Relaxed surfaces of Cs2GeSe3 (C2/m)

Miller indices refer to the conventional cell with roughly a = 14.2 Å, b = 7.4 Å, c = 10.3 Å, beta = 123.9°. A slab's termination, or an adsorbate's site, needn't be the most stable one. Unless it was free, the lattice is the bulk crystal's, which may come from another functional.

A (11-1) slab (8 Cs, 4 Ge and 12 Se atoms), relaxed in r2SCAN+rVV10:
24
Lattice="7.944 0 0 0.4978 9.3908 0 0 0 26.8322" pbc="T T F"
Cs 1.846 6.087 8.362
Se 4.355 3.643 8.694
Se 5.656 7.326 8.877
Cs 6.876 1.22 9.142
Ge 5.549 5.135 9.946
Se 2.387 8.997 10.209
Se 7.611 4.403 10.698
Ge 4.457 8.199 10.82
Cs 2.567 2.67 11.816
Se 4.237 5.987 11.843
Se 5.223 0.202 12.152
Cs 0.424 7.259 12.825
Cs 6.167 3.361 14.008
Se 0.87 1.027 14.68
Se 2.354 4.633 14.99
Cs 4.024 7.95 15.016
Ge 2.133 2.421 16.012
Se 6.923 6.216 16.134
Se 4.204 1.623 16.623
Ge 1.041 5.485 16.886
Cs 7.161 0.009 17.691
Se 0.935 3.294 17.955
Se 2.236 6.977 18.139
Cs 4.745 4.533 18.47

A (110) slab (8 Cs, 4 Ge and 12 Se atoms), relaxed in r2SCAN+rVV10:
24
Lattice="7.944 0 0 -2.9332 8.9348 0 0 0 27.818" pbc="T T F"
Cs 5.592 4.74 8.28
Se 5.422 1.261 8.661
Se -1.952 8.449 9.331
Ge 7.361 1.353 9.864
Se 0.5 3.392 9.948
Cs 1.49 7.019 9.92
Se 4.317 5.569 11.485
Ge -2.444 7.559 11.534
Cs 3.267 1.933 11.713
Se 6.97 0.472 12.137
Se -0.556 7.53 12.863
Cs -0.975 3.978 13.339
Cs 2.555 6.881 14.479
Se 2.136 3.329 14.955
Se 5.488 1.452 15.681
Cs -1.687 8.926 16.105
Ge 4.024 3.3 16.284
Se 5.207 5.29 16.333
Cs 0.09 3.84 17.898
Se 1.08 7.467 17.87
Ge 5.096 0.571 17.954
Se 3.532 2.41 18.487
Se 7.035 0.663 19.157
Cs 3.932 6.119 19.538

A (110) slab (12 Cs, 6 Ge and 18 Se atoms), relaxed in r2SCAN+rVV10:
36
Lattice="7.944 0 0 -2.9332 8.9348 0 0 0 34.066" pbc="T T F"
Cs 5.631 4.758 8.28
Se 5.415 1.301 8.704
Se -1.972 8.456 9.303
Ge 7.373 1.374 9.879
Cs 1.512 7.029 9.87
Se 0.531 3.4 9.956
Se 4.322 5.574 11.466
Ge -2.432 7.56 11.508
Cs 3.275 1.962 11.784
Se 7.008 0.48 12.152
Se -0.519 7.518 12.799
Cs -0.974 4.002 13.356
Cs 2.541 6.851 14.455
Se 2.057 3.353 15.043
Se 5.43 1.462 15.576
Cs -1.852 8.922 15.905
Ge 4.004 3.325 16.269
Se 5.188 5.293 16.363
Se 0.905 7.49 17.703
Ge 5.023 0.523 17.797
Cs 0.001 3.862 18.161
Se 3.596 2.387 18.49
Se 6.969 0.495 19.023
Cs 3.552 5.932 19.611
Cs -0.877 8.782 20.71
Se -1.332 5.266 21.267
Se 2.018 3.368 21.914
Cs 5.751 1.886 22.282
Ge 0.581 5.224 22.558
Se 1.771 7.209 22.6
Se 0.551 0.448 24.11
Ge 1.653 2.474 24.187
Cs 4.581 5.755 24.196
Se 0.121 4.327 24.763
Se 3.611 2.547 25.362
Cs 0.462 8.025 25.786

A (001) slab (8 Cs, 4 Ge and 12 Se atoms), relaxed in r2SCAN+rVV10:
24
Lattice="7.3832 0 0 -3.6916 7.0342 0 0 0 31.7481" pbc="T T F"
Se 0 4.837 8.148
Cs 3.692 4.605 8.434
Se 3.692 1.411 9.645
Ge 0 6.178 9.993
Cs 0 1.857 10.209
Se -1.788 5.569 11.569
Se 1.788 5.569 11.569
Cs 3.692 2.455 13.121
Ge 0 5.033 13.15
Se 0 2.78 13.621
Cs 3.692 6.464 14.653
Se 0 6.431 14.973
Se 3.692 3.512 16.775
Cs 0 3.479 17.095
Se 0 0.129 18.127
Cs 3.692 0.453 18.627
Ge 3.692 4.909 18.598
Se -1.904 4.373 20.179
Se 1.904 4.373 20.179
Cs 0 1.052 21.539
Ge 3.692 3.765 21.756
Se 3.692 1.498 22.103
Cs 0 5.338 23.314
Se 3.692 5.106 23.6

A (20-1) slab (8 Cs, 4 Ge and 12 Se atoms), relaxed in r2SCAN+rVV10:
24
Lattice="7.3832 0 0 -3.6916 8.6491 0 0 0 29.1581" pbc="T T F"
Se 0 5.284 8.504
Cs 3.692 5.543 8.551
Cs 0 1.83 9.62
Se 3.692 2.089 9.765
Ge 0 5.906 10.711
Se -1.791 7.518 11.197
Se 1.791 7.518 11.197
Ge 3.692 0.518 11.436
Se 0 4.229 12.295
Cs 3.692 4.583 12.499
Se 3.692 1.26 13.616
Cs 0 0.929 14.115
Cs 0 6.601 15.043
Se 3.692 6.27 15.542
Cs 3.692 2.947 16.659
Se 0 3.302 16.863
Ge 3.692 7.012 17.722
Se 1.791 0.012 17.961
Se 5.592 0.012 17.961
Ge 0 1.625 18.448
Se 3.692 5.442 19.393
Cs 0 5.7 19.538
Cs 3.692 1.988 20.608
Se 0 2.246 20.654

A (100) slab (8 Cs, 4 Ge and 12 Se atoms), relaxed in r2SCAN+rVV10 with the first 8 atoms held:
24
Lattice="7.3832 0 0 0 10.244 0 0 0 28.107" pbc="T T F"
Ge 3.692 5.38 12.698
Se 3.692 3.085 12.811
Cs 0 3.313 13.061
Se 1.906 6.358 14.053
Se 5.477 6.358 14.053
Cs 0 9.403 15.046
Se 3.692 9.631 15.296
Ge 3.692 7.337 15.409
Se 5.497 10.059 8.51
Cs 3.457 2.982 9.133
Se 7.179 3.259 9.399
Ge 6.87 1.054 9.76
Cs 7.231 6.973 10.255
Se 3.606 6.265 10.577
Se 0.43 0.071 11.583
Cs 3.951 9.593 11.827
Cs 3.433 3.124 16.28
Se 6.954 2.401 16.524
Se 3.778 6.451 17.53
Cs 0.152 5.744 17.852
Ge 0.513 1.419 18.347
Se 0.204 9.457 18.708
Cs 3.926 9.734 18.974
Se 1.886 2.658 19.597

A (22-1) slab (16 Cs, 8 Ge and 24 Se atoms), relaxed in r2SCAN+rVV10:
48
Lattice="7.944 0 0 -2.4354 17.1259 0 0 0 29.9403" pbc="T T F"
Cs 1.635 7.082 8.263
Se 6.102 8.643 8.556
Se 2.575 10.378 8.774
Se 4.386 5.132 9.359
Cs 2.688 13.696 9.528
Ge 4.582 10.056 9.829
Ge 5.626 6.888 10.15
Se 5.621 11.966 10.63
Cs 6.699 2.827 10.733
Se -0.36 6.241 11.225
Se 4.325 8.361 11.613
Cs 0.355 9.767 11.678
Se 2.795 16.679 11.749
Cs -1.384 15.256 11.867
Se 1.878 1.612 12.056
Cs 2.607 5.11 12.625
Se 1.356 13.203 12.806
Ge 3.837 1.075 13.119
Ge 2.502 15.054 13.556
Cs 4.116 11.177 13.899
Se 5.088 2.812 13.962
Cs 6.155 6.363 14.628
Se 4.45 14.678 14.716
Se 1.01 16.503 14.829
Se 2.648 7.966 15.111
Se -0.793 9.791 15.224
Cs -0.062 0.98 15.312
Se 1.005 4.531 15.978
Cs -0.458 13.292 16.041
Ge 1.156 9.415 16.384
Ge 2.256 6.268 16.822
Se 2.301 11.266 17.134
Cs 3.486 2.233 17.315
Se 4.215 5.731 17.884
Cs 5.042 9.213 18.073
Se 0.862 7.79 18.192
Cs 3.302 14.702 18.262
Se -0.668 16.108 18.327
Se 6.453 1.102 18.715
Cs -0.606 4.516 19.208
Se 5.98 12.504 19.311
Ge 0.467 0.455 19.791
Ge -0.925 14.413 20.112
Cs 0.97 10.773 20.413
Se 1.707 2.211 20.581
Se 1.083 14.091 21.166
Se 5.5 15.826 21.384
Cs 4.458 0.261 21.677

A (22-1) slab (24 Cs, 12 Ge and 36 Se atoms), relaxed in r2SCAN+rVV10:
72
Lattice="7.944 0 0 -2.4354 17.1259 0 0 0 36.4597" pbc="T T F"
Cs 1.628 7.098 8.27
Se 6.083 8.66 8.567
Se 2.549 10.383 8.838
Se 4.386 5.141 9.35
Cs 2.71 13.702 9.53
Ge 4.571 10.058 9.865
Ge 5.624 6.894 10.153
Cs 6.719 2.846 10.702
Se 5.615 11.964 10.668
Se -0.36 6.247 11.222
Se 4.332 8.353 11.637
Se 2.831 16.689 11.737
Cs 0.333 9.761 11.759
Cs -1.365 15.249 11.833
Se 1.904 1.599 12.026
Cs 2.602 5.104 12.61
Se 1.371 13.219 12.804
Ge 3.865 1.089 13.095
Ge 2.531 15.064 13.54
Se 5.108 2.836 13.924
Cs 4.088 11.157 13.947
Cs 6.147 6.454 14.635
Se 4.486 14.678 14.687
Se 1.052 16.523 14.823
Se 2.505 7.967 15.024
Cs -0.052 0.999 15.25
Se -0.876 9.863 15.338
Se 0.928 4.484 15.939
Cs -0.433 13.322 16.033
Ge 1.113 9.424 16.403
Ge 2.146 6.264 16.731
Cs 3.516 2.291 17.241
Se 2.292 11.235 17.19
Se 4.138 5.758 17.768
Se 0.794 7.731 18.147
Cs 3.148 14.785 18.106
Se -0.567 16.25 18.312
Cs 5.023 9.196 18.353
Se 6.468 1.097 18.692
Cs 7.09 4.565 19.219
Se 5.879 12.746 19.27
Ge 0.516 0.591 19.729
Ge -0.886 14.557 20.056
Cs 0.66 10.66 20.426
Se 1.734 2.371 20.52
Se 1.103 14.118 21.122
Cs 2.714 5.856 21.21
Se 5.666 16.014 21.435
Se -0.826 7.458 21.636
Cs 4.459 0.401 21.824
Se 3.685 9.303 21.772
Se 5.498 4.02 22.536
Cs 4.083 12.824 22.512
Ge 5.639 8.917 22.92
Ge 6.741 5.766 23.365
Se -1.145 10.762 23.655
Cs 0.06 1.751 23.849
Se 0.758 5.257 24.434
Cs 1.592 8.732 24.627
Se 5.34 7.292 24.723
Cs -0.106 14.22 24.7
Se 3.838 15.628 24.823
Se 3.022 0.608 25.237
Cs 3.887 4.009 25.758
Se 2.555 12.017 25.791
Ge 2.547 17.087 26.307
Ge 3.599 13.923 26.595
Cs 5.461 10.279 26.93
Se 6.22 1.714 27.11
Se 5.621 13.598 27.622
Se 2.088 15.321 27.893
Cs -1.402 16.883 28.19

A (021) slab (16 Cs, 8 Ge and 24 Se atoms), relaxed in r2SCAN+rVV10 with the first 18 atoms held:
48
Lattice="9.404 0 0 2.0574 13.9172 0 0 0 30.8725" pbc="T T F"
Se 6.379 11.78 12.97
Ge 4.999 0.056 13.121
Cs 5.684 4.426 13.138
Cs 9.384 10.348 14.346
Ge 8.012 0.801 14.363
Se 8.69 2.994 14.514
Cs 10.212 6.127 14.967
Se 2.147 13.123 15.097
Se 5.805 0.532 15.381
Se 6.786 7.498 15.492
Se 3.098 8.824 15.776
Cs 2.378 1.902 15.906
Se 3.901 5.036 16.359
Ge 4.578 7.228 16.51
Cs 5.264 11.599 16.526
Cs 6.906 3.603 17.735
Ge 7.592 7.974 17.751
Se 8.269 10.167 17.902
Cs 3.761 5.952 8.338
Se 9.726 7.225 8.754
Se 6.033 8.465 9.052
Se 6.791 4.671 9.587
Ge 7.508 6.841 9.718
Cs 8.277 10.971 9.924
Ge 1.126 7.611 10.999
Cs 9.704 3.394 11.092
Se 1.866 9.78 11.256
Se 2.601 5.983 11.731
Cs 3.273 12.883 11.719
Se 8.34 7.307 12.018
Se 7.206 0.355 12.095
Se 3.503 1.632 12.383
Cs 4.917 8.601 12.539
Cs 9.732 13.345 18.333
Se 9.088 6.398 18.49
Se 5.385 7.674 18.777
Se 4.251 0.723 18.855
Se 0.586 2.047 19.142
Cs 1.971 9.064 19.153
Se 3.378 12.167 19.617
Cs 2.887 4.636 19.781
Ge 2.061 0.418 19.874
Cs 6.371 10.976 20.948
Ge 5.082 1.189 21.155
Se 5.799 3.358 21.285
Se 8.616 13.481 21.82
Se 2.865 0.805 22.118
Cs 8.83 2.078 22.535

A (13-1) slab (20 Cs, 10 Ge and 30 Se atoms), relaxed in r2SCAN+rVV10:
60
Lattice="11.9847 0 0 2.8225 15.482 0 0 0 29.4076" pbc="T T F"
Se 14.504 14.144 8.306
Cs 13.054 10.266 9.013
Se 4.487 10.847 9.316
Cs 7.979 11.346 9.397
Ge 4.105 13.057 9.78
Se 11.131 12.989 9.987
Se 6.032 14.302 10.084
Ge 12.997 14.338 10.18
Se 9.831 8.209 10.446
Cs 6.296 0.271 10.548
Cs 1.142 1.654 10.638
Se 9.715 1.049 10.761
Se 11.95 5.097 11.53
Cs 8.505 4.392 11.645
Se 2.634 13.342 11.747
Cs 3.397 5.844 11.868
Ge 11.465 7.297 11.997
Se 6.484 7.305 12.202
Se 13.29 8.679 12.282
Ge 8.39 8.573 12.387
Cs 4.444 10.206 12.896
Se 8.059 10.783 12.95
Se 5.037 2.709 12.982
Cs 11.513 11.647 13.361
Cs 6.101 13.942 13.745
Se 9.962 7.499 13.925
Se 9.613 14.855 14.032
Cs 10.324 0.062 14.241
Se 1.562 1.579 14.343
Ge 6.473 1.572 14.609
Ge 3.399 2.881 14.799
Se 8.31 2.875 15.065
Cs 11.533 4.391 15.167
Se 3.081 5.08 15.376
Se 2.732 12.436 15.483
Cs 6.593 5.993 15.663
Cs 13.166 8.289 16.047
Se 4.834 1.744 16.425
Se 4.635 9.153 16.458
Cs 8.25 9.729 16.512
Ge 4.304 11.362 17.02
Se 11.389 11.256 17.126
Se 6.21 12.63 17.206
Ge 13.213 12.638 17.411
Cs 9.297 14.091 17.54
Se 10.06 6.593 17.66
Cs 1.367 0.061 17.762
Se 12.729 14.838 17.877
Se 12.141 3.404 18.647
Cs 8.729 2.799 18.77
Cs 3.575 4.182 18.859
Se 2.863 11.726 18.962
Ge 11.681 5.597 19.227
Se 6.662 5.633 19.323
Se 1.564 6.946 19.421
Ge 8.589 6.878 19.627
Cs 4.715 8.589 20.011
Se 8.207 9.088 20.092
Cs 11.625 9.67 20.394
Se 10.174 5.791 21.101

A (11-2) slab (12 Cs, 6 Ge and 18 Se atoms), relaxed in r2SCAN+rVV10 with the first 16 atoms held:
36
Lattice="7.944 0 0 3.9287 13.4916 0 0 0 30.3972" pbc="T T F"
Se 4.327 1.485 12.328
Cs 1.615 3.785 12.892
Cs 3.893 8.014 13.367
Se 9.126 10.313 13.932
Ge 5.533 2.166 14.161
Se 5.84 4.592 14.198
Se 7.541 1.109 14.533
Cs 6.467 12.683 14.626
Cs 7.483 7.546 15.771
Se 2.481 5.628 15.864
Se 4.181 2.145 16.199
Ge 4.489 4.571 16.236
Se 4.824 9.915 16.465
Cs 10.057 12.215 17.03
Cs 8.406 2.952 17.505
Se 5.695 5.252 18.069
Se 7.777 6.331 8.265
Cs 5.188 8.658 8.953
Ge 8.941 7.153 10.026
Se 9.174 9.593 10.006
Cs 5.822 4.3 10.452
Se 3.011 6.129 10.475
Cs 10.757 12.47 11.659
Se 5.887 10.702 11.761
Se 7.572 7.201 12.094
Ge 7.9 9.626 12.085
Ge 6.05 10.603 18.313
Se 6.378 13.028 18.303
Se 8.063 9.526 18.636
Cs 3.193 7.759 18.738
Se 7.011 0.608 19.922
Cs 4.2 2.438 19.945
Se 4.776 10.635 20.391
Ge 5.009 13.076 20.371
Cs 8.762 11.571 21.445
Se 2.245 0.406 22.132

A (201) slab (12 Cs, 6 Ge and 18 Se atoms), relaxed in r2SCAN+rVV10 with the first 14 atoms held:
36
Lattice="7.3832 0 0 3.6916 15.2981 0 0 0 28.159" pbc="T T F"
Se 5.598 9.462 12.116
Se 9.168 9.462 12.116
Se 3.692 4.91 12.834
Cs 7.383 5.43 12.994
Se 3.692 1.078 13.641
Ge 7.383 9.846 13.743
Cs 7.383 1.193 13.958
Cs 3.692 11.894 14.201
Ge 3.692 3.241 14.416
Se 7.383 12.009 14.518
Cs 3.692 7.657 15.165
Se 7.383 8.177 15.325
Se 1.906 3.625 16.043
Se 5.477 3.625 16.043
Se 9.154 14.982 8.445
Se 7.308 10.66 8.824
Cs 3.557 11.609 8.847
Se 7.422 6.869 9.746
Ge 6.842 0.402 10.049
Cs 3.745 7.047 10.079
Cs 3.362 2.289 10.248
Ge 7.374 9.046 10.438
Se 7.086 2.586 10.536
Cs 7.663 13.206 11.275
Se 4.182 14.123 11.335
Se 10.585 14.263 16.824
Cs 7.104 15.179 16.884
Se 3.988 10.501 17.623
Ge 3.7 4.04 17.721
Cs 7.712 10.798 17.911
Cs 7.33 6.04 18.08
Ge 4.233 12.685 18.11
Se 3.653 6.218 18.413
Cs 7.517 1.478 19.312
Se 3.767 2.427 19.335
Se 5.613 13.403 19.714

A (33-1) slab (20 Cs, 10 Ge and 30 Se atoms), relaxed in r2SCAN+rVV10 with the first 24 atoms held:
60
Lattice="7.944 0 0 2.5754 25.6528 0 0 0 28.4834" pbc="T T F"
Se 2.762 20.76 12.244
Ge 2.599 15.784 12.421
Cs 3.693 24.383 12.542
Se 5.343 0.261 12.663
Se 1.983 2.217 12.813
Cs 2.539 5.734 12.92
Cs 4.052 11.942 13.388
Se 4.608 15.459 13.494
Se 9.192 17.415 13.644
Cs 5.473 18.945 13.765
Ge 3.991 1.892 13.886
Se 6.404 22.569 14.063
Se 5.197 3.773 14.42
Ge 7.61 24.449 14.598
Cs 6.128 7.396 14.719
Se 2.409 8.927 14.839
Se 6.994 10.883 14.989
Cs 7.549 14.4 15.096
Cs 9.063 20.607 15.564
Se 9.618 24.125 15.67
Se 3.684 0.428 15.82
Cs 7.909 1.958 15.941
Ge 9.002 10.558 16.062
Se 0.896 5.581 16.239
Cs 1.687 7.263 8.363
Se 5.984 8.704 8.355
Se 2.519 10.592 8.433
Cs 2.823 13.971 8.682
Ge 4.54 10.32 9.478
Se 4.358 5.323 9.689
Se 5.645 12.269 10.042
Ge 5.571 7.207 10.199
Se 2.932 17.222 10.492
Cs 6.629 15.754 10.594
Se 7.486 19.181 10.628
Cs 7.947 22.516 10.865
Cs 6.816 3.354 11.209
Se 7.554 6.766 11.34
Se 4.246 8.835 11.444
Cs 8.289 10.314 11.462
Ge 9.5 18.865 11.677
Se 9.327 13.889 11.929
Se 2.275 12.453 16.554
Ge 2.101 7.477 16.806
Cs 3.312 16.028 17.022
Se 7.355 17.507 17.04
Se 4.048 19.576 17.143
Cs 4.786 22.987 17.275
Cs 3.654 3.826 17.618
Se 4.115 7.161 17.856
Cs 4.973 10.587 17.89
Se 8.67 9.119 17.991
Ge 6.03 19.135 18.284
Se 5.957 14.073 18.441
Se 7.244 21.019 18.795
Ge 7.061 16.022 19.006
Cs 8.778 12.371 19.802
Se 9.083 15.749 20.05
Se 5.618 17.638 20.129
Cs 1.971 19.079 20.121

A (130) slab (20 Cs, 10 Ge and 30 Se atoms), relaxed in r2SCAN+rVV10 with the first 24 atoms held:
60
Lattice="10.244 0 0 -1.4135 17.9736 0 0 0 29.5085" pbc="T T F"
Ge 5.38 6.687 12.624
Se 3.085 6.797 12.601
Cs 9.745 5.708 12.829
Se 2.472 14.143 13.007
Se 6.315 4.631 13.056
Cs 3.045 3.246 13.346
Cs 7.199 1.303 13.754
Se 2.515 17.892 14.044
Se 6.358 8.38 14.093
Cs -0.915 16.815 14.27
Se 5.745 15.725 14.499
Ge 3.451 15.836 14.476
Ge 1.494 13.183 15.033
Se -0.801 13.294 15.009
Cs 5.86 12.204 15.238
Se 0 2.666 15.416
Se 2.429 11.127 15.464
Cs 9.403 9.743 15.755
Cs 3.313 7.8 16.162
Se 0.043 6.415 16.453
Se 2.472 14.876 16.501
Cs 6.857 5.338 16.679
Se 3.273 4.249 16.908
Ge 0.979 4.359 16.884
Se 0.106 1.115 8.253
Cs 2.944 6.469 9.064
Se -0.136 4.933 9.286
Cs 6.85 3.647 9.515
Ge 0.91 2.928 9.644
Se 3.227 3.042 9.696
Ge 9.343 0.15 10.214
Se 7.031 0.203 10.252
Cs 1.809 17.608 10.331
Se 6.298 7.647 10.594
Se 8.852 16.052 10.711
Cs 5.599 14.766 11.013
Cs -0.612 12.761 11.437
Se 6.402 11.414 11.64
Se 0.056 1.843 11.712
Ge 7.33 9.331 12.027
Se -0.616 9.243 12.055
Cs 3.093 10.227 12.071
Cs 3.265 0.819 17.438
Ge 9.272 1.715 17.482
Se 6.974 1.803 17.453
Se 6.302 9.203 17.797
Se 8.787 17.606 17.868
Cs 5.557 16.259 18.072
Cs -0.654 14.254 18.496
Se 6.337 12.968 18.797
Se 0.06 3.399 18.915
Cs 3.136 11.412 19.177
Se -0.673 10.843 19.256
Ge 7.259 10.896 19.294
Se 3.131 8.004 19.813
Ge 5.448 8.118 19.864
Cs -0.492 7.399 19.993
Se 6.494 6.113 20.222
Cs 3.415 4.577 20.445
Se 6.252 9.931 21.255
